Relaxed structures from a DFT study of these cases:
- bis(ethylcyclopentadienyl)ruthenium adsorbed on a full inhibitor layer of butanethiol (bound by BuSH → C4H9S* + ½ H2; 5.9 per nm²) on bare Mo(110)
- the reaction Ru(EtCp)2 → C14H17Ru* + H* (by C-H scission; Ru(EtCp)2 = bis(ethylcyclopentadienyl)ruthenium) at a full inhibitor layer of butanethiol (bound by BuSH → C4H9S* + ½ H2; 5.9 per nm²) on bare Mo(110)
- the reaction Ru(EtCp)2 → Ru(EtCp)* + EtCp* (Ru(EtCp)2 = bis(ethylcyclopentadienyl)ruthenium) at a full inhibitor layer of butanethiol (bound by BuSH → C4H9S* + ½ H2; 5.9 per nm²) on bare Mo(110)
- the reaction [C4H9S]* + Ru(EtCp)2 → EtCp* + [C4H9S]Ru(EtCp) (Ru(EtCp)2 = bis(ethylcyclopentadienyl)ruthenium) at a full inhibitor layer of butanethiol (bound by BuSH → C4H9S* + ½ H2; 5.9 per nm²) on bare Mo(110)
- bis(ethylcyclopentadienyl)ruthenium adsorbed on a full inhibitor layer of butanethiol (bound by BuSH → C4H9S* + ½ H2; 5.9 per nm²), less one molecule per cell, on bare Mo(110)
- the reaction Ru(EtCp)2 → C14H17Ru* + H* (by C-H scission; Ru(EtCp)2 = bis(ethylcyclopentadienyl)ruthenium) at a full inhibitor layer of butanethiol (bound by BuSH → C4H9S* + ½ H2; 5.9 per nm²), less one molecule per cell, on bare Mo(110)
- the reaction Ru(EtCp)2 → Ru(EtCp)* + EtCp* (Ru(EtCp)2 = bis(ethylcyclopentadienyl)ruthenium) at a full inhibitor layer of butanethiol (bound by BuSH → C4H9S* + ½ H2; 5.9 per nm²), less one molecule per cell, on bare Mo(110)
- the reaction [C4H9S]* + Ru(EtCp)2 → EtCp* + [C4H9S]Ru(EtCp) (Ru(EtCp)2 = bis(ethylcyclopentadienyl)ruthenium) at a full inhibitor layer of butanethiol (bound by BuSH → C4H9S* + ½ H2; 5.9 per nm²), less one molecule per cell, on bare Mo(110)

They can include metastable forms and reference structures, such as a clean host or a free molecule. Learned potentials proposed many of the starting structures, and made any amorphous part.

A slab (C32H72Mo88S8), relaxed in r2SCAN+rVV10 with the first 44 atoms held:
200
Lattice="12.9631 0 0 -6.1003 11.8623 0 0 0 27.5" pbc="T T F"
Mo 6.482 0 6
Mo 9.15 0.539 6
Mo 11.819 1.078 6
Mo 1.525 1.618 6
Mo 4.194 2.157 6
Mo 6.863 2.696 6
Mo 9.532 3.235 6
Mo -0.762 3.774 6
Mo 1.906 4.314 6
Mo 4.575 4.853 6
Mo 7.244 5.392 6
Mo -3.05 5.931 6
Mo -0.381 6.47 6
Mo 2.288 7.01 6
Mo 4.957 7.549 6
Mo 7.625 8.088 6
Mo -2.669 8.627 6
Mo 0 9.166 6
Mo 2.669 9.706 6
Mo 5.338 10.245 6
Mo -4.957 10.784 6
Mo -2.288 11.323 6
Mo 0 0 8.223
Mo 2.669 0.539 8.223
Mo 5.338 1.078 8.223
Mo 8.007 1.618 8.223
Mo 10.676 2.157 8.223
Mo 0.381 2.696 8.223
Mo 3.05 3.235 8.223
Mo 5.719 3.774 8.223
Mo 8.388 4.314 8.223
Mo -1.906 4.853 8.223
Mo 0.763 5.392 8.223
Mo 3.431 5.931 8.223
Mo 6.1 6.47 8.223
Mo 8.769 7.01 8.223
Mo -1.525 7.549 8.223
Mo 1.144 8.088 8.223
Mo 3.813 8.627 8.223
Mo 6.482 9.166 8.223
Mo -3.813 9.706 8.223
Mo -1.144 10.245 8.223
Mo 1.525 10.784 8.223
Mo 4.194 11.323 8.223
Mo 11.8 1.097 10.438
Mo 1.501 1.604 10.393
Mo 4.187 2.169 10.443
Mo 6.852 2.712 10.434
Mo 4.574 4.866 10.437
Mo 7.265 5.395 10.444
Mo 2.305 6.989 10.436
Mo 7.621 8.089 10.434
Mo 5.352 10.238 10.43
Mo -2.309 11.335 10.42
Mo 6.488 0.004 10.52
Mo 9.135 0.519 10.471
Mo 9.521 3.221 10.485
Mo -0.779 3.782 10.461
Mo 1.904 4.307 10.463
Mo -3.035 5.952 10.472
Mo -0.378 6.473 10.48
Mo 4.962 7.548 10.454
Mo -2.65 8.626 10.492
Mo 0 9.163 10.466
Mo 2.663 9.713 10.463
Mo -4.959 10.786 10.458
Mo 0.021 0.025 12.635
Mo 2.66 0.6 12.582
Mo 5.322 1.111 12.613
Mo 10.698 2.133 12.619
Mo 0.366 2.663 12.582
Mo 3.08 3.264 12.57
Mo 5.691 3.751 12.607
Mo 8.411 4.315 12.617
Mo -1.913 4.819 12.6
Mo 3.423 5.898 12.63
Mo 6.158 6.497 12.611
Mo 1.168 8.006 12.575
Mo 3.867 8.612 12.606
Mo 6.47 9.158 12.612
Mo -3.849 9.718 12.605
Mo 4.204 11.303 12.584
Mo 7.97 1.638 12.747
Mo 0.826 5.396 12.659
Mo 8.779 6.981 12.653
Mo -1.264 10.327 12.696
Mo 1.491 10.71 12.743
Mo -1.526 7.601 12.775
S 0.078 9.197 14.343
S 8.908 0.129 14.382
S -0.254 4.038 14.428
S 4.63 7.099 14.435
S 7.52 10.413 14.436
S 4.046 0.156 14.519
S 7.16 3.285 14.506
S -2.864 6.724 14.684
H 4.396 2.263 15.607
H 7.609 5.333 15.684
H -2.878 8.944 15.698
H 1.672 3.814 15.805
C 4.601 1.239 15.932
H 8.952 4.199 15.871
C 7.864 4.295 15.916
H 4.308 5.264 15.944
H 5.61 10.279 15.865
H 5.687 1.132 16.017
C -3.22 7.96 16.03
C 6.66 10.016 16.029
C 0.608 3.848 16.06
C 4.118 6.336 16.062
H 3.039 6.498 16.14
H 8.653 7.995 16.106
C 0.088 9.719 16.121
H 0.173 10.806 16.072
C 8.958 0.334 16.214
H 9.955 2.238 16.171
H 6.725 8.933 16.156
H 11.034 0.861 16.292
H 0.305 2.866 16.436
H 2.165 9.278 16.417
H 7.974 0.716 16.504
H -0.897 9.468 16.519
H 0.594 5.914 16.601
H 2.992 11.195 16.629
C 10.076 1.258 16.65
C 1.21 9.114 16.933
C 0.285 4.955 17.036
H 1.087 8.028 17.001
H -5.776 11.842 17.03
H 2.807 0.992 17.08
H 5.955 6.814 17.065
C 3.889 0.892 17.223
C 7.29 3.831 17.237
H 6.205 3.986 17.238
H -0.799 5.023 17.18
C 4.876 6.936 17.229
H -4.606 10.551 17.221
C 7.283 10.761 17.192
H 7.439 2.75 17.344
H -1.516 7.49 17.269
H 4.689 8.016 17.268
C -2.61 7.526 17.35
H -2.027 11.703 17.478
H -2.927 6.499 17.568
H 4.178 2.833 18.096
C 10.1 1.411 18.169
H 11.18 3.288 18.204
H 2.066 4.714 18.21
H 1.176 10.824 18.235
H -0.757 1.865 18.348
H 7.754 5.623 18.337
H -2.667 9.455 18.312
C 1.234 9.734 18.331
C 4.345 1.786 18.371
H 9.005 4.4 18.401
C 7.918 4.543 18.431
C 0.983 4.729 18.374
H 5.428 1.679 18.503
H 9.145 1.829 18.506
H 4.696 5.23 18.529
C -3.025 8.435 18.503
H -4.118 8.501 18.52
C 6.647 10.366 18.52
H 5.579 10.61 18.5
H 10.175 0.421 18.632
C 11.245 2.291 18.646
C 4.488 6.306 18.564
H 6.701 9.277 18.626
H 3.38 9.663 18.607
H 3.406 6.397 18.699
H 0.717 3.737 18.754
H 0.328 9.434 18.871
H 0.822 6.789 19.032
C 2.47 9.365 19.136
H 2.53 8.288 19.304
C 0.618 5.783 19.409
H 2.551 1.622 19.574
H -0.447 5.736 19.646
H 6.289 6.867 19.643
H 0.372 0.255 19.66
C 3.629 1.478 19.677
H 11.249 2.401 19.733
C 5.204 6.94 19.75
C -5.651 11.03 19.717
C 7.372 4.044 19.762
H 6.288 4.172 19.816
H 4.952 7.999 19.834
H -4.588 10.779 19.755
H 7.581 2.979 19.893
H -1.432 7.941 19.894
C -2.524 7.958 19.858
H 3.792 0.439 19.976
H -2.875 6.943 20.064
H 2.474 9.856 20.111
H 1.175 5.654 20.339
H 3.98 2.12 20.487
H 7.813 4.577 20.606
H 4.929 6.455 20.689
H -2.875 8.602 20.667
H 6.859 10.712 20.658

A slab (C46H90Mo88RuS8, net moment 0.6 μB), relaxed in r2SCAN+rVV10 with the first 44 atoms held:
233
Lattice="12.9631 0 0 -6.1003 11.8623 0 0 0 32.5" pbc="T T F"
Mo 6.482 0 6
Mo 9.15 0.539 6
Mo 11.819 1.078 6
Mo 1.525 1.618 6
Mo 4.194 2.157 6
Mo 6.863 2.696 6
Mo 9.532 3.235 6
Mo -0.762 3.774 6
Mo 1.906 4.314 6
Mo 4.575 4.853 6
Mo 7.244 5.392 6
Mo -3.05 5.931 6
Mo -0.381 6.47 6
Mo 2.288 7.01 6
Mo 4.957 7.549 6
Mo 7.625 8.088 6
Mo -2.669 8.627 6
Mo 0 9.166 6
Mo 2.669 9.706 6
Mo 5.338 10.245 6
Mo -4.957 10.784 6
Mo -2.288 11.323 6
Mo 0 0 8.223
Mo 2.669 0.539 8.223
Mo 5.338 1.078 8.223
Mo 8.007 1.618 8.223
Mo 10.676 2.157 8.223
Mo 0.381 2.696 8.223
Mo 3.05 3.235 8.223
Mo 5.719 3.774 8.223
Mo 8.388 4.314 8.223
Mo -1.906 4.853 8.223
Mo 0.763 5.392 8.223
Mo 3.431 5.931 8.223
Mo 6.1 6.47 8.223
Mo 8.769 7.01 8.223
Mo -1.525 7.549 8.223
Mo 1.144 8.088 8.223
Mo 3.813 8.627 8.223
Mo 6.482 9.166 8.223
Mo -3.813 9.706 8.223
Mo -1.144 10.245 8.223
Mo 1.525 10.784 8.223
Mo 4.194 11.323 8.223
Mo 11.799 1.113 10.43
Mo 1.529 1.614 10.419
Mo 4.202 2.156 10.418
Mo 6.857 2.704 10.431
Mo 4.566 4.854 10.449
Mo 7.262 5.378 10.414
Mo -3.055 5.959 10.435
Mo -0.391 6.486 10.445
Mo 2.309 6.98 10.448
Mo 4.959 7.549 10.448
Mo 7.604 8.094 10.438
Mo 0.005 9.148 10.449
Mo 2.661 9.711 10.448
Mo -2.295 11.334 10.433
Mo 9.141 0.52 10.459
Mo 9.525 3.223 10.498
Mo -0.763 3.793 10.471
Mo 1.909 4.311 10.498
Mo -2.654 8.631 10.489
Mo 5.35 10.239 10.45
Mo -4.966 10.779 10.452
Mo 0.39 11.855 10.525
Mo 6.106 6.473 12.544
Mo 0.008 0.028 12.604
Mo 2.668 0.587 12.569
Mo 5.316 1.107 12.608
Mo 10.702 2.128 12.609
Mo 3.051 3.238 12.628
Mo 5.713 3.752 12.567
Mo 8.427 4.324 12.624
Mo -1.845 4.824 12.622
Mo 8.787 6.952 12.616
Mo 1.166 8.094 12.579
Mo 3.78 8.605 12.577
Mo -3.875 9.694 12.564
Mo 4.221 11.325 12.577
Mo 0.41 2.664 12.664
Mo 0.791 5.483 12.676
Mo 3.428 5.923 12.701
Mo 6.444 9.13 12.733
Mo -1.208 10.305 12.748
Mo 1.522 10.786 12.721
Mo 7.996 1.629 12.77
Mo -1.563 7.569 12.754
S 5.169 7.673 14.414
S -0.109 8.901 14.404
S -5.366 10.507 14.38
S 4.173 0 14.489
S 8.95 0.153 14.457
S 7.181 3.264 14.457
S -0.549 3.922 14.473
Ru 1.786 4.277 14.686
S -2.993 6.768 14.714
H 4.576 5.139 14.961
H 4.122 2.514 15.061
C 3.775 4.679 15.521
C 3.547 3.265 15.581
H 8.391 8.299 15.629
H 10.892 2.532 15.661
H -2.966 8.965 15.798
C -3.557 8.057 15.936
H 5.865 10.857 15.938
H -0.143 11.295 15.908
C 5.191 0.195 16.034
H 5.671 1.171 15.959
C -1.244 3.157 16.015
H 8.021 4.89 16.008
C 7.766 3.834 16.136
C 6.92 10.611 16.082
C 5.679 7.335 16.187
H 6.755 7.513 16.191
H -0.939 7.589 16.179
C -0.414 8.545 16.193
C 8.481 0.159 16.258
H 8.688 3.278 16.324
H 5.535 6.258 16.286
H 0.774 0.727 16.386
H 7.899 1.073 16.382
H -0.45 2.509 16.396
H 1.711 11.173 16.372
C 2.528 3.038 16.541
C 2.896 5.302 16.456
H 7.006 9.619 16.517
H 10.415 4.737 16.648
H 1.479 7.678 16.609
H -1.09 9.321 16.555
H 2.857 6.356 16.674
H 2.132 2.078 16.823
C -5.312 11.631 16.917
C -1.693 4.179 17.036
H 5.813 4.163 16.978
C 0.836 8.456 17.028
H 1.41 9.388 16.981
H -4.263 11.336 17.002
H 10.341 0.863 17.091
C 2.149 4.29 17.104
H 6.439 2.558 17.25
C 6.728 3.614 17.221
H -0.899 4.917 17.182
H 3.907 8.071 17.199
H 4.025 10.981 17.17
C 4.455 0.029 17.345
C 9.602 0.076 17.269
C 4.992 8.048 17.338
H -2.247 10.976 17.327
H 8.85 6.603 17.408
C -3.515 7.523 17.355
H 5.311 9.09 17.396
H 3.762 0.86 17.5
H -2.496 7.225 17.626
H 7.897 8.794 18.133
H 12.147 0.382 18.193
H 10.031 2.886 18.224
C 1.329 4.466 18.337
H 0.845 5.443 18.335
H -3.452 9.445 18.322
C -5.941 11.765 18.299
C 10.92 3.511 18.364
H 0.54 3.715 18.375
C -4.036 8.519 18.386
H 0.005 10.963 18.351
H 6.093 0.841 18.475
H 6.397 6.958 18.541
H -0.073 7.206 18.536
C 0.488 8.145 18.483
C -0.656 11.822 18.505
H -1.243 2.814 18.644
C 7.221 4.031 18.603
H 7.511 5.086 18.58
C 5.366 7.316 18.635
C 9.008 0.2 18.676
H 8.46 1.147 18.746
H 4.748 6.415 18.716
H 6.824 10.765 18.701
H 2.153 11.278 18.799
H 1.252 1.673 18.918
H 8.131 3.477 18.852
H -0.197 8.904 18.879
H 2.429 7.319 18.972
H 9.903 5.216 19.244
C 1.014 0.674 19.29
C 1.733 8.073 19.349
H 2.257 9.033 19.339
H 5.242 4.318 19.438
H 1.957 0.156 19.474
C -2.271 4.505 19.491
H 2.711 3.374 19.619
C 2.196 4.337 19.595
H 2.955 5.121 19.629
C 6.174 3.804 19.683
H -1.369 5.088 19.697
C 10.01 0.108 19.818
H 10.714 0.941 19.803
H 5.941 2.741 19.789
C -3.98 7.978 19.804
H 4.486 11.045 19.766
H 8.373 7.075 19.904
C 5.267 8.151 19.902
H 5.959 8.996 19.86
C -1.32 11.722 19.87
H -1.938 10.824 19.953
H 4.146 0.729 20.059
H -2.96 7.722 20.098
H 4.263 8.546 20.056
H 0.507 0.791 20.25
H 10.408 4.006 20.419
H 1.5 7.829 20.385
H 1.583 4.421 20.494
H -4.348 8.708 20.528
H 6.515 4.167 20.654
H -0.578 11.673 20.669
H 9.495 0.127 20.78
H 5.532 7.559 20.78
H -0.021 6.501 21.45
H -0.03 9.208 21.529
C -0.811 7.12 21.855
C -0.815 8.562 21.899
H 7.934 6.305 22.322
C -1.983 6.662 22.451
C -1.978 8.962 22.519
H -2.272 5.629 22.574
H -2.292 9.979 22.716
C -2.728 7.787 22.872
H 8.33 8.652 23.203
C 8.104 6.512 23.381
C 8.912 7.792 23.558
H 8.627 5.654 23.805
H 7.134 6.587 23.876
H -3.905 7.977 24.632
